Relaxed point defects in Sr5Cu6O8 (Im-3m)

Each is one defect in a periodic cell, named by the atoms that it adds and removes. Nearby atoms may have rearranged, and its site needn't be the most stable one. Unless it was free, the lattice is the bulk crystal's, which may come from another functional.

O in place of one Sr atom (Cu24O33Sr19, charge -2), loosely relaxed in r2SCAN:
76
Lattice="0 0 -10.3624 0 10.3624 0 10.3624 0 0" pbc="T T T"
Cu 3.629 6.416 -10.357
Sr 2.502 0.031 -10.324
O 5.097 0.023 -10.302
O 5.083 5.139 -10.328
Cu 6.377 6.621 -10.346
Sr 10.34 7.799 -10.318
Cu 3.654 3.755 -10.23
Cu 1.495 5.034 -9.04
Cu 5.023 1.399 -8.879
Cu 5.157 9.089 -8.862
Cu 9.199 5.092 -8.773
O 10.009 2.952 -8.304
O 7.899 0.029 -7.866
O 10.345 7.987 -7.851
O 2.47 10.198 -7.9
Sr 7.687 2.603 -7.836
Sr 5.134 5.144 -7.751
Sr 2.584 7.746 -7.8
Sr 7.791 7.777 -7.793
Sr 0.078 0.32 -7.681
O 5.266 2.726 -7.662
O 7.665 5.232 -7.693
O 2.669 5.272 -7.666
O 5.206 7.679 -7.678
Cu 0.176 3.987 -6.899
Cu 3.779 0.06 -6.661
Cu 6.438 10.358 -6.734
Cu 0.042 6.655 -6.574
O 0.618 2.316 -6.014
Cu 9.346 2.374 -5.29
Sr 2.649 4.934 -5.252
O 5.152 10.343 -5.251
Cu 1.774 1.093 -5.232
Sr 5.241 2.577 -5.227
O 5.252 5.167 -5.157
Sr 7.828 5.224 -5.215
O 0.111 5.271 -5.226
O 2.833 7.415 -5.158
Sr 5.232 7.736 -5.185
O 7.742 7.722 -5.184
Cu 1.603 8.734 -5.19
Cu 9.319 8.707 -5.242
O 0.342 10.062 -5.219
O 7.605 2.745 -5.106
O 2.942 2.447 -4.894
Cu 3.668 10.357 -3.96
Cu 0.052 6.685 -3.893
Cu 6.451 10.359 -3.823
Cu 0.02 4.114 -3.573
Sr 10.334 0 -2.739
O 2.709 5.156 -2.707
O 7.729 5.209 -2.679
O 10.336 2.494 -2.645
Sr 7.744 2.579 -2.614
O 5.217 2.682 -2.63
Sr 5.207 5.17 -2.588
Sr 2.62 7.746 -2.577
O 5.195 7.703 -2.631
Sr 7.762 7.786 -2.599
O 7.799 10.358 -2.561
Sr 2.625 2.567 -2.543
O 10.351 7.865 -2.468
O 2.492 10.32 -2.532
Cu 9.123 5.206 -1.47
Cu 1.455 5.177 -1.357
Cu 5.154 8.966 -1.274
Cu 5.17 1.465 -1.24
Sr 10.336 2.576 -0.179
O 10.293 0.018 -0.064
O 2.411 2.451 -0.124
O 7.758 2.469 -0.08
Sr 7.744 0.001 -0.001
Cu 6.335 3.644 -0.019
O 0.06 5.197 -0.035
O 2.469 7.848 -0.026
O 7.782 7.839 -0.019

O in place of one Sr atom (Cu24O33Sr19, charge -4), loosely relaxed in r2SCAN:
76
Lattice="0 0 -10.3624 0 10.3624 0 10.3624 0 0" pbc="T T T"
O 10.307 0.012 -10.355
Cu 6.296 3.603 -10.353
O 7.761 7.822 -10.352
O 5.107 0.035 -10.297
Sr 2.466 0.064 -10.326
Cu 3.645 3.782 -10.284
O 5.073 5.137 -10.334
Cu 6.354 6.606 -10.327
Sr 10.337 7.719 -10.318
Cu 1.462 5.073 -9.099
Cu 5.069 1.422 -8.902
Cu 5.151 9.121 -8.846
O 10.084 3.348 -8.348
Cu 9.223 5.035 -8.211
O 7.879 0.032 -7.911
O 10.328 7.88 -7.872
O 2.484 10.223 -7.89
Sr 7.788 2.591 -7.842
Sr 2.575 7.77 -7.807
Sr 7.741 7.76 -7.792
O 5.375 2.726 -7.672
Sr 5.06 5.124 -7.74
O 7.462 5.341 -7.693
O 2.624 5.359 -7.691
O 5.165 7.696 -7.679
Sr 0.036 0.094 -7.595
Cu 3.898 0.059 -6.754
Cu 6.491 0.002 -6.71
Cu 0.236 3.915 -6.586
Cu 0.019 6.568 -6.551
O 0.468 1.932 -6.133
Cu 2.203 1.378 -5.655
Cu 9.27 2.213 -5.309
O 5.231 10.325 -5.26
Sr 5.198 2.58 -5.232
Sr 7.826 5.136 -5.224
Sr 2.665 5.162 -5.235
O 5.249 5.193 -5.163
O 2.856 7.609 -5.158
Sr 5.214 7.741 -5.174
Cu 9.067 8.492 -5.173
Cu 1.42 8.69 -5.185
O 10.335 9.768 -5.205
O 0.13 5.304 -5.055
O 7.56 7.519 -5.135
O 7.553 2.698 -5.049
O 2.941 2.89 -4.899
Cu 3.601 0.004 -4.089
Cu 6.541 10.356 -3.856
Cu 0.044 3.951 -3.694
Cu 0.049 6.658 -3.714
Sr 10.354 0.039 -2.88
O 2.85 5.263 -2.756
O 7.722 5.19 -2.685
Sr 2.624 2.544 -2.62
O 10.348 2.48 -2.585
Sr 7.76 2.574 -2.582
O 5.229 2.672 -2.62
Sr 5.241 5.16 -2.61
O 5.209 7.719 -2.599
Sr 2.652 7.823 -2.568
O 2.52 10.344 -2.555
Sr 7.755 7.768 -2.549
O 7.821 10.351 -2.533
O 10.352 7.943 -2.392
Cu 9.255 5.2 -1.649
Cu 1.567 5.215 -1.482
Cu 5.172 1.467 -1.228
Cu 5.168 8.975 -1.241
O 0.189 5.209 -0.25
O 2.438 2.451 -0.179
Sr 10.361 2.607 -0.133
O 7.755 2.451 -0.043
Cu 3.579 6.406 -0.006
O 2.49 7.916 -0.022
Sr 7.816 10.348 -0.024

O in place of one Sr atom (Cu24O33Sr19, charge -1, atomic moments summing to 1 μB), loosely relaxed in r2SCAN:
76
Lattice="0 0 -10.3624 0 10.3624 0 10.3624 0 0" pbc="T T T"
Cu 6.397 3.633 -10.36
Sr 7.751 10.334 -10.356
Sr 2.531 0.037 -10.304
O 5.117 0.019 -10.294
O 10.308 0.021 -10.338
O 5.119 5.093 -10.329
Cu 6.552 6.42 -10.311
O 7.846 7.746 -10.336
Sr 0.023 7.811 -10.33
Cu 3.707 3.697 -10.211
Cu 1.556 4.988 -9.121
Cu 8.939 5.098 -9.116
Cu 5.05 1.41 -8.885
Cu 5.157 9.091 -8.847
O 9.919 3.611 -8.389
O 2.464 10.143 -7.889
O 7.895 0.022 -7.848
Sr 7.74 2.577 -7.806
O 7.642 5.261 -7.777
Sr 2.619 7.694 -7.808
Sr 7.769 7.799 -7.764
O 10.346 7.872 -7.846
Sr 0.061 0.064 -7.679
O 5.358 2.712 -7.653
Sr 5.099 5.113 -7.749
O 5.21 7.665 -7.679
O 2.616 5.241 -7.642
Cu 0.202 4.126 -6.757
Cu 3.776 0.044 -6.665
Cu 6.43 0.008 -6.714
Cu 0.072 6.723 -6.415
O 0.489 2.204 -6.323
Cu 9.336 2.358 -5.359
Cu 1.693 1.149 -5.3
Sr 5.196 2.582 -5.214
Sr 2.697 4.99 -5.219
O 5.253 5.178 -5.169
Sr 7.801 5.207 -5.229
O 2.835 7.446 -5.164
O 7.745 7.697 -5.169
Sr 5.227 7.751 -5.179
Cu 1.576 8.732 -5.181
Cu 9.292 8.702 -5.186
O 0.296 10.045 -5.183
O 5.143 10.359 -5.248
O 7.601 2.736 -5.085
O 0.14 5.29 -5.121
O 2.841 2.515 -4.913
Cu 3.632 0.025 -3.99
Cu 6.459 0.001 -3.827
Cu 0.056 6.668 -3.782
Cu 0.033 4.041 -3.606
Sr 10.342 0.021 -2.712
O 2.729 5.172 -2.7
O 7.706 5.206 -2.732
O 10.349 2.509 -2.57
Sr 7.747 2.568 -2.608
O 5.216 2.674 -2.618
Sr 5.21 5.163 -2.59
O 5.202 7.706 -2.615
Sr 2.65 7.769 -2.57
Sr 7.748 7.798 -2.575
O 7.802 10.354 -2.557
Sr 2.642 2.577 -2.531
O 2.489 10.342 -2.537
O 10.354 7.916 -2.437
Cu 9.113 5.216 -1.555
Cu 1.419 5.196 -1.416
Cu 5.149 8.987 -1.283
Cu 5.182 1.452 -1.237
O 2.403 2.455 -0.091
Sr 10.358 2.549 -0.111
O 0.014 5.248 -0.12
O 7.809 2.442 -0.037
Cu 3.653 6.369 0.001
O 2.522 7.831 -0.029

O in place of one Sr atom (Cu24O33Sr19, charge -3, atomic moments summing to 1 μB), loosely relaxed in r2SCAN:
76
Lattice="0 0 -10.3624 0 10.3624 0 10.3624 0 0" pbc="T T T"
O 10.322 0.037 -10.264
Cu 3.621 3.806 -10.339
O 5.047 5.154 -10.348
Cu 3.571 6.451 -10.319
Cu 6.324 6.63 -10.315
Sr 10.326 7.731 -10.297
O 7.737 7.835 -10.322
O 2.48 7.956 -10.312
Sr 7.805 10.349 -10.335
Sr 2.476 0.095 -10.234
Cu 1.471 5.103 -9.114
Cu 5.103 1.476 -9.038
Cu 5.109 9.011 -9.024
O 10.044 3.362 -8.356
Cu 9.199 5.072 -8.254
O 7.851 0.058 -7.826
Sr 7.748 2.622 -7.832
Sr 5.024 5.116 -7.761
Sr 7.688 7.774 -7.775
O 10.281 7.908 -7.847
O 5.328 2.698 -7.713
O 7.441 5.341 -7.692
O 2.587 5.408 -7.679
O 5.095 7.748 -7.692
Sr 2.523 7.841 -7.722
O 2.465 0.041 -7.629
Sr 10.325 0.078 -7.537
Cu 4.302 0.091 -7.086
Cu 0.225 3.933 -6.657
Cu 10.341 6.611 -6.516
Cu 6.7 0.002 -6.403
Cu 2.407 1.404 -6.253
O 0.592 2.047 -6.195
Cu 9.39 2.189 -5.303
Sr 5.246 2.562 -5.234
Sr 2.644 5.061 -5.247
Sr 7.792 5.15 -5.22
O 5.213 5.164 -5.182
Sr 5.13 7.745 -5.165
O 7.647 2.661 -5.103
O 0.092 5.271 -5.093
O 7.502 7.537 -5.134
O 2.747 7.56 -5.139
Cu 1.247 8.572 -5.14
Cu 8.923 8.634 -5.149
O 10.282 9.822 -5.149
O 5.319 10.317 -5.092
O 2.934 2.676 -5.039
Cu 0.013 3.976 -3.658
Cu 0.02 6.632 -3.746
Cu 6.642 10.317 -3.738
Cu 4.008 10.353 -3.638
O 2.798 5.176 -2.787
Sr 0.03 10.346 -2.797
Sr 2.584 2.516 -2.718
O 5.223 2.676 -2.697
O 7.709 5.164 -2.683
O 10.341 2.453 -2.611
Sr 7.771 2.565 -2.592
Sr 5.207 5.146 -2.609
O 5.179 7.672 -2.625
Sr 2.604 7.786 -2.552
Sr 7.748 7.732 -2.519
O 2.568 10.325 -2.462
O 10.339 7.881 -2.385
O 7.917 10.335 -2.43
Cu 9.217 5.186 -1.613
Cu 1.545 5.17 -1.479
Cu 5.143 1.401 -1.378
Cu 5.144 9.07 -1.416
O 2.431 2.463 -0.24
O 0.175 5.218 -0.237
Sr 10.354 2.624 -0.147
O 5.119 0.035 -0.005
O 7.737 2.461 -0.043
Cu 6.275 3.609 -0.008

O in place of one Cu atom (Cu23O33Sr20, charge -1), loosely relaxed in r2SCAN:
76
Lattice="0 0 -10.3624 0 10.3624 0 10.3624 0 0" pbc="T T T"
Cu 3.84 3.739 -10.35
Cu 6.535 3.749 -10.35
O 5.183 5.152 -10.36
O 5.184 0.062 -10.297
Cu 3.747 6.461 -10.347
Cu 6.619 6.461 -10.348
Sr 0.004 7.804 -10.294
O 2.524 7.846 -10.339
O 7.842 7.847 -10.338
Cu 1.551 5.197 -9.219
Cu 8.809 5.194 -9.221
Cu 5.181 1.438 -8.918
Cu 5.183 9.134 -8.824
O -0.001 2.463 -8.232
O 2.488 0.01 -7.886
O 7.877 0.008 -7.887
Sr 2.586 7.758 -7.761
Sr 7.778 7.757 -7.759
O 0.002 7.865 -7.809
Sr 0.002 10.354 -7.766
Sr 2.44 2.646 -7.702
Sr 7.923 2.641 -7.705
O 2.659 5.186 -7.73
Sr 5.18 5.194 -7.739
O 7.703 5.183 -7.73
O 5.183 7.701 -7.657
O 5.182 2.738 -7.638
Cu 3.856 0.032 -6.656
Cu 6.513 0.028 -6.653
O 10.359 2.266 -6.726
Cu 0.002 6.856 -6.257
O 5.183 0.012 -5.234
Cu 1.485 1.234 -5.198
Cu 8.883 1.235 -5.2
Sr 5.181 2.623 -5.17
Sr 2.482 5.15 -5.214
O 5.184 5.194 -5.183
Sr 7.888 5.153 -5.214
O 2.712 7.663 -5.168
O 7.655 7.663 -5.168
Sr 5.184 7.757 -5.153
Cu 1.363 8.918 -5.152
Cu 9.008 8.915 -5.152
O 2.706 2.654 -5.146
O 7.659 2.655 -5.148
O 0.002 10.28 -5.136
O 0.002 5.431 -4.953
Cu 3.681 0.025 -3.972
Cu 6.686 0.024 -3.975
Cu 0.003 4.096 -3.568
Cu 0.001 6.716 -3.625
O 2.711 5.204 -2.706
O 7.655 5.204 -2.707
Sr 0.003 0.038 -2.591
O 0.004 2.532 -2.59
Sr 2.61 2.59 -2.63
Sr 7.758 2.588 -2.63
O 5.185 2.711 -2.646
Sr 5.183 5.21 -2.621
O 5.182 7.747 -2.605
Sr 2.63 7.812 -2.559
Sr 7.733 7.812 -2.561
O 2.536 0.01 -2.509
O 7.829 0.01 -2.511
O 0.001 7.989 -2.341
Cu 1.322 5.221 -1.497
Cu 9.044 5.221 -1.498
Cu 5.184 9.043 -1.289
Cu 5.184 1.551 -1.206
Sr 0.001 2.603 -0.167
O 0.001 5.207 -0.07
O 0.001 0.005 -0.02
Sr 2.577 0.012 -0.004
Sr 7.789 0.015 -0.004
O 2.485 2.497 -0.014
O 7.88 2.499 -0.017

O in place of one Cu atom (Cu23O33Sr20, charge -3), loosely relaxed in r2SCAN:
76
Lattice="0 0 -10.3624 0 10.3624 0 10.3624 0 0" pbc="T T T"
Sr 2.546 0.053 -10.299
O 5.186 0.073 -10.296
Sr 7.825 0.054 -10.299
Cu 3.829 3.767 -10.313
Cu 6.548 3.774 -10.31
Cu 3.781 6.498 -10.337
Cu 6.58 6.502 -10.336
Sr -0.001 7.754 -10.312
O 2.553 7.882 -10.343
O 7.811 7.883 -10.342
Cu 1.654 5.231 -9.336
Cu 8.706 5.232 -9.338
Cu 5.177 1.456 -8.914
Cu 5.186 9.17 -8.809
O 0.013 1.983 -8.236
O 0.002 7.775 -7.885
O 2.783 5.258 -7.835
O 7.581 5.257 -7.835
Sr 0.006 10.169 -7.755
O 2.495 10.315 -7.842
O 7.878 10.318 -7.84
Sr 5.183 5.16 -7.697
Sr 2.601 7.75 -7.738
Sr 7.768 7.752 -7.739
O 5.153 2.723 -7.632
Sr 2.103 2.79 -7.64
Sr 8.292 2.801 -7.629
O 5.185 7.732 -7.647
Cu 0 5.982 -7.491
O 0.002 4.306 -6.874
Cu 3.839 0.067 -6.612
Cu 6.536 0.067 -6.605
Sr 2.161 5.134 -5.328
Sr 8.19 5.134 -5.325
O 5.183 0.026 -5.205
Cu 8.767 1.084 -5.152
Sr 5.18 2.688 -5.227
O 5.196 5.193 -5.185
O 2.673 7.636 -5.164
O 7.692 7.636 -5.162
Sr 5.18 7.693 -5.179
O 0 10.259 -5.154
Cu 1.581 1.096 -5.148
O 2.653 2.611 -5.141
O 7.705 2.608 -5.141
Cu 1.324 8.87 -5.134
Cu 9.045 8.866 -5.132
O 10.358 5.311 -4.426
Cu 3.781 0.031 -3.876
Cu 6.581 0.031 -3.873
Cu 0.001 3.911 -3.312
Cu 10.361 6.67 -3.312
O 5.185 2.683 -2.674
O 2.744 5.197 -2.73
Sr 5.179 5.189 -2.676
O 7.617 5.196 -2.725
Sr 10.36 0.018 -2.561
Sr 2.629 2.601 -2.612
Sr 7.742 2.597 -2.608
Sr 2.647 7.8 -2.56
O 5.184 7.764 -2.637
Sr 7.721 7.804 -2.555
O 2.561 0.015 -2.489
O 7.801 0.016 -2.488
O 0.003 2.346 -2.459
O 0.003 8.093 -2.277
Cu 1.366 5.203 -1.507
Cu 9.001 5.2 -1.508
Cu 5.184 9.072 -1.314
Cu 5.186 1.558 -1.199
Sr 0.006 2.597 -0.063
O 0.002 5.168 -0.139
O 0.004 10.251 -0.059
O 2.49 2.517 -0.025
O 7.883 2.52 -0.018
O 5.184 5.163 -0.008

O in place of one Cu atom (Cu23O33Sr20, charge -2, atomic moments summing to 0.9 μB), loosely relaxed in r2SCAN:
76
Lattice="0 0 -10.3624 0 10.3624 0 10.3624 0 0" pbc="T T T"
O 2.501 2.51 -10.355
Sr 2.568 0.036 -10.329
Sr 7.804 0.039 -10.327
O 5.187 0.061 -10.298
O 7.873 2.514 -10.347
Cu 3.837 3.768 -10.321
Cu 6.539 3.773 -10.317
Cu 3.783 6.503 -10.348
Cu 6.577 6.509 -10.347
Sr 0 7.773 -10.341
O 2.538 7.87 -10.346
O 7.825 7.872 -10.343
Cu 1.653 5.22 -9.339
Cu 8.705 5.223 -9.347
Cu 5.183 1.441 -8.912
Cu 5.184 9.148 -8.822
O 0.01 2.161 -8.089
O 0 7.767 -7.881
O 2.498 10.341 -7.86
O 7.878 10.345 -7.857
O 2.746 5.235 -7.821
O 7.618 5.236 -7.823
Sr 0.007 10.243 -7.773
Sr 2.292 2.696 -7.675
Sr 8.099 2.706 -7.665
Sr 5.183 5.164 -7.71
O 5.182 7.719 -7.651
Sr 2.606 7.765 -7.746
Sr 7.757 7.767 -7.744
O 5.164 2.718 -7.627
Cu 10.36 5.989 -7.475
O 10.357 4.377 -6.738
Cu 3.848 0.048 -6.623
Cu 6.533 0.05 -6.614
Sr 2.253 5.137 -5.272
Sr 8.094 5.138 -5.269
O 5.184 0.011 -5.212
Sr 5.183 2.666 -5.205
O 5.193 5.186 -5.19
O 2.669 7.64 -5.178
O 7.697 7.641 -5.175
Sr 5.183 7.704 -5.171
O 0.002 10.279 -5.16
Cu 1.536 1.149 -5.148
Cu 8.816 1.136 -5.144
O 2.666 2.616 -5.141
O 7.696 2.613 -5.139
Cu 1.337 8.897 -5.146
Cu 9.036 8.889 -5.142
O 10.356 5.265 -4.503
Cu 3.768 0.021 -3.892
Cu 6.595 0.021 -3.888
Cu 10.361 3.883 -3.355
Cu 10.36 6.659 -3.405
O 5.184 2.688 -2.657
O 2.738 5.189 -2.727
Sr 5.18 5.197 -2.665
O 7.624 5.191 -2.721
Sr 10.361 0.023 -2.558
Sr 2.617 2.587 -2.59
Sr 7.75 2.586 -2.587
Sr 2.641 7.79 -2.57
O 5.183 7.755 -2.635
Sr 7.724 7.796 -2.566
O 2.553 0.007 -2.501
O 7.809 0.009 -2.497
O 0.002 2.359 -2.422
O 0.002 8.063 -2.323
Cu 1.343 5.191 -1.526
Cu 9.025 5.192 -1.527
Cu 5.185 9.055 -1.311
Cu 5.184 1.54 -1.204
O 0.002 5.179 -0.126
Sr 0.007 2.588 -0.019
O 5.184 5.168 -0.011
O 0.004 10.295 -0.015

Sr in place of one O atom (Cu24O31Sr21, charge +2), loosely relaxed in r2SCAN:
76
Lattice="0 0 -10.3624 0 10.3624 0 10.3624 0 0" pbc="T T T"
Sr 2.584 0.043 -10.359
O 7.87 2.563 -10.358
Cu 6.596 3.896 -10.358
Cu 1.47 5.245 -9.082
Cu 8.853 5.239 -9.109
Cu 5.174 1.357 -8.952
Cu 5.179 9.039 -8.965
O 7.856 0.03 -7.858
O 0.001 7.907 -7.863
O 2.488 0.048 -7.848
Sr 10.351 0.019 -7.783
Sr 2.593 2.636 -7.791
Sr 7.752 2.618 -7.78
Sr 5.183 5.2 -7.759
Sr 2.578 7.786 -7.779
Sr 7.783 7.775 -7.784
O 10.353 2.629 -7.688
O 5.174 2.677 -7.669
O 2.691 5.203 -7.702
O 7.681 5.187 -7.686
O 5.18 7.729 -7.678
Cu 10.324 4.529 -7.288
Cu 3.946 10.333 -6.724
Cu 6.445 10.321 -6.681
Cu 10.36 6.794 -6.342
Cu 2.304 0.77 -5.215
Cu 8.073 0.766 -5.154
Sr 10.36 2.478 -5.187
Sr 5.179 2.598 -5.185
O 2.518 2.672 -5.188
O 7.838 2.667 -5.176
Sr 2.577 5.218 -5.188
O 5.181 5.159 -5.181
Sr 7.784 5.21 -5.177
O 2.681 7.689 -5.181
Sr 5.172 7.729 -5.182
O 7.663 7.68 -5.181
Cu 1.301 8.889 -5.178
Cu 9.046 8.875 -5.182
O 5.179 10.309 -5.182
O 10.347 10.262 -5.182
Cu 10.355 6.794 -4.015
Cu 3.92 10.328 -3.67
Cu 6.42 10.334 -3.654
Cu 0.011 4.527 -3.089
O 0.004 2.628 -2.682
O 5.184 2.678 -2.7
O 2.678 5.194 -2.674
O 7.664 5.198 -2.665
O 5.177 7.73 -2.687
Sr 10.358 0.018 -2.581
Sr 2.604 2.626 -2.581
Sr 7.765 2.63 -2.573
Sr 5.169 5.201 -2.603
Sr 2.578 7.779 -2.585
Sr 7.779 7.785 -2.578
O 2.497 0.037 -2.505
O 7.864 0.045 -2.515
O 10.358 7.911 -2.497
Cu 5.181 1.351 -1.425
Cu 5.175 9.036 -1.397
Cu 1.484 5.243 -1.27
Cu 8.884 5.242 -1.285
O 5.18 0.027 -0.003
Sr 7.787 0.036 -0.004
O 0.004 0.093 -0.001
O 2.475 2.565 -0.004
Sr 10.35 2.642 -0.003
Cu 3.744 3.902 -0.003
O 5.171 5.217 0
O 10.356 5.264 -0.003
Cu 3.782 6.574 0
Cu 6.537 6.594 0
O 2.495 7.888 0
O 7.846 7.885 0
Sr 10.346 7.857 0

Sr in place of one O atom (Cu24O31Sr21, charge +4), relaxed in r2SCAN:
76
Lattice="0 0 -10.3624 0 10.3624 0 10.3624 0 0" pbc="T T T"
Cu 6.689 3.929 -10.357
Cu 3.931 6.687 -10.358
Cu 6.653 6.653 -10.358
Sr 2.662 0.036 -10.325
O 2.541 2.535 -10.321
O 7.948 2.549 -10.315
Sr 0.039 2.664 -10.327
Cu 3.86 3.853 -10.336
O 2.551 7.945 -10.316
Sr 7.221 0.308 -10.053
Sr 0.31 7.221 -10.06
Cu 8.768 5.114 -9.165
Cu 5.112 8.761 -9.174
Cu 4.977 1.393 -8.976
Cu 1.376 4.979 -8.959
O 2.542 0.041 -7.824
O 7.949 0.047 -7.813
O 0.044 2.534 -7.828
Sr 5.176 5.176 -7.771
Sr 7.777 7.778 -7.759
O 0.048 7.943 -7.817
Sr 0.041 0.035 -7.702
Sr 2.635 2.632 -7.728
O 5.205 2.662 -7.702
Sr 7.785 2.668 -7.694
O 2.658 5.204 -7.699
O 7.675 5.222 -7.709
O 5.222 7.676 -7.711
Sr 2.67 7.786 -7.694
Cu 3.861 0.027 -6.505
Cu 0.026 3.853 -6.508
Cu 6.691 0.005 -6.431
Cu 0.005 6.683 -6.437
Cu 1.37 1.41 -5.381
O 10.326 10.332 -5.394
Cu 1.184 8.76 -5.254
Cu 8.769 1.199 -5.248
Sr 5.174 2.592 -5.187
O 2.657 2.665 -5.158
Sr 2.587 5.176 -5.186
O 5.165 5.17 -5.194
Sr 7.746 5.156 -5.206
O 7.662 7.665 -5.187
Sr 5.155 7.75 -5.208
Cu 8.949 8.957 -5.228
O 7.674 2.654 -5.141
O 10.34 5.246 -5.115
O 2.648 7.677 -5.141
O 5.251 10.344 -5.113
Cu 3.932 0.005 -3.675
Cu 6.656 0.004 -3.708
Cu 0.005 3.925 -3.679
Cu 0.002 6.653 -3.71
Sr 0.313 0.303 -3.146
O 5.222 2.653 -2.688
O 2.649 5.221 -2.685
O 7.662 5.176 -2.698
O 5.175 7.662 -2.701
Sr 7.652 7.654 -2.708
Sr 7.777 2.604 -2.585
Sr 2.67 2.668 -2.578
Sr 5.156 5.155 -2.613
Sr 2.603 7.778 -2.585
O 2.55 0.047 -2.418
O 0.048 2.544 -2.419
O 10.359 8 -2.364
O 8.001 10.359 -2.363
Cu 5.113 1.191 -1.601
Cu 1.186 5.109 -1.602
Cu 8.951 5.135 -1.407
Cu 5.135 8.952 -1.412
Sr 9.447 9.448 -0.915
O 10.327 4.968 -0.031
O 5.249 5.247 -0.02
O 7.997 7.997 -0.001
O 4.971 10.328 -0.035

Sr in place of one O atom (Cu24O31Sr21, charge -2), loosely relaxed in r2SCAN:
76
Lattice="0 0 -10.3624 0 10.3624 0 10.3624 0 0" pbc="T T T"
Sr 2.514 0.05 -10.358
Sr 10.354 2.637 -10.359
Cu 6.577 6.562 -10.36
O 7.818 7.922 -10.358
Cu 1.5 5.29 -9.096
Cu 8.844 5.286 -9.097
Cu 5.174 1.403 -8.974
Cu 5.172 9.065 -8.991
O 10.361 8.065 -8.031
O 2.543 0.065 -7.868
O 7.81 0.062 -7.871
O 10.361 2.516 -7.807
Sr 2.579 2.644 -7.773
Sr 7.779 2.639 -7.771
O 2.795 5.211 -7.769
O 7.553 5.207 -7.765
Sr 2.57 7.826 -7.762
Sr 7.78 7.826 -7.758
O 5.177 2.687 -7.657
Sr 5.174 5.232 -7.729
O 5.175 7.762 -7.7
Sr 10.359 0.018 -7.59
Cu 10.357 4.416 -7.418
Cu 10.35 6.596 -6.761
Cu 3.874 0.02 -6.604
Cu 6.49 0.023 -6.596
O 0.002 0.527 -5.171
Cu 1.993 0.678 -5.183
Cu 8.375 0.674 -5.181
Sr 5.173 2.648 -5.182
O 2.556 2.664 -5.19
O 7.802 2.668 -5.185
Sr 0 2.82 -5.192
O 5.18 5.133 -5.186
Sr 2.444 5.232 -5.181
Sr 7.923 5.241 -5.185
O 2.853 7.613 -5.183
O 7.473 7.607 -5.174
Sr 5.164 7.728 -5.18
Cu 1.086 8.189 -5.188
Cu 9.232 8.198 -5.181
O 5.178 10.352 -5.18
Cu 3.874 0.02 -3.754
Cu 6.491 0.021 -3.764
Cu 10.353 6.593 -3.617
Cu 10.358 4.412 -2.954
Sr 10.357 0.013 -2.767
O 5.18 2.686 -2.712
O 5.176 7.758 -2.662
O 0 2.516 -2.559
Sr 2.583 2.646 -2.602
Sr 7.78 2.639 -2.595
O 2.794 5.211 -2.589
Sr 5.173 5.228 -2.643
O 7.557 5.206 -2.588
Sr 2.57 7.825 -2.607
Sr 7.784 7.825 -2.597
O 2.546 0.063 -2.486
O 7.812 0.061 -2.49
O 10.361 8.057 -2.335
Cu 5.175 1.396 -1.401
Cu 5.172 9.062 -1.374
Cu 1.49 5.291 -1.273
Cu 8.862 5.286 -1.271
O 0 0.134 -0.008
O 5.177 0.064 -0.002
Sr 7.845 0.051 -0.002
O 2.498 2.544 -0.006
O 7.851 2.541 -0.002
Cu 3.761 3.891 -0.007
Cu 6.585 3.885 -0.003
O 5.176 5.216 -0.004
O 10.356 5.289 0.001
Cu 3.782 6.57 -0.005
O 2.536 7.926 -0.001
Sr 10.357 7.896 0

Sr in place of one O atom (Cu24O31Sr21, charge -4), loosely relaxed in r2SCAN:
76
Lattice="0 0 -10.3624 0 10.3624 0 10.3624 0 0" pbc="T T T"
Sr 7.944 0.017 -10.36
O 5.235 5.179 -10.358
O 7.799 7.938 -10.354
Cu 6.577 3.789 -10.35
O 9.615 5.119 -10.318
Cu 6.598 6.541 -10.349
Cu 2.081 5.139 -9.287
Cu 5.204 1.451 -9.029
Cu 5.148 9.078 -8.978
Cu 8.463 5.211 -8.943
O 10.332 8.094 -8.09
O 2.519 0.003 -7.851
O 7.817 0.083 -7.851
O 0.06 2.615 -7.791
Sr 2.505 7.771 -7.788
Sr 7.785 7.851 -7.767
Sr 2.594 2.576 -7.746
Sr 7.823 2.642 -7.735
Sr 5.098 5.217 -7.749
O 5.134 7.762 -7.697
Sr 10.355 0.057 -7.644
O 5.211 2.668 -7.643
Cu 0.136 4.602 -7.6
O 2.746 5.096 -7.546
O 7.396 5.238 -7.492
Cu 6.479 0.034 -6.591
Cu 10.324 6.707 -6.629
Cu 3.839 10.329 -6.575
Cu 1.918 0.638 -5.189
Cu 8.372 0.683 -5.192
O 10.315 0.687 -5.181
O 2.551 2.633 -5.188
Sr 5.183 2.696 -5.19
O 7.821 2.705 -5.185
Sr 0.016 2.99 -5.186
O 5.144 5.164 -5.185
Sr 2.431 5.261 -5.194
Sr 7.929 5.299 -5.18
O 2.849 7.673 -5.195
Sr 5.171 7.686 -5.182
O 7.491 7.722 -5.161
Cu 1.121 8.371 -5.192
Cu 9.228 8.396 -5.175
O 5.171 10.354 -5.181
Cu 6.493 0.022 -3.779
Cu 3.84 10.338 -3.791
Cu 10.348 6.704 -3.733
O 2.826 5.095 -2.872
Cu 0.116 4.597 -2.752
O 7.445 5.2 -2.838
Sr 10.356 0.06 -2.729
O 5.206 2.664 -2.729
O 5.139 7.76 -2.667
O 0.038 2.606 -2.58
Sr 2.587 2.582 -2.627
Sr 7.819 2.631 -2.625
Sr 5.137 5.223 -2.61
Sr 2.514 7.779 -2.592
Sr 7.794 7.834 -2.576
O 2.52 0.006 -2.517
O 7.815 0.069 -2.503
O 10.321 8.106 -2.281
Cu 5.151 9.075 -1.385
Cu 5.196 1.45 -1.339
Cu 8.459 5.185 -1.342
Cu 2.09 5.151 -1.16
O 5.202 0.055 -0.002
O 0.004 0.27 -0.005
O 2.64 2.358 -0.003
O 7.846 2.452 0.001
Sr 0.076 2.809 -0.005
Cu 3.906 3.714 -0.015
Cu 3.853 6.593 -0.012
Sr 0.068 7.4 -0.009
O 2.633 7.995 -0.004
Sr 2.431 10.359 -0.004
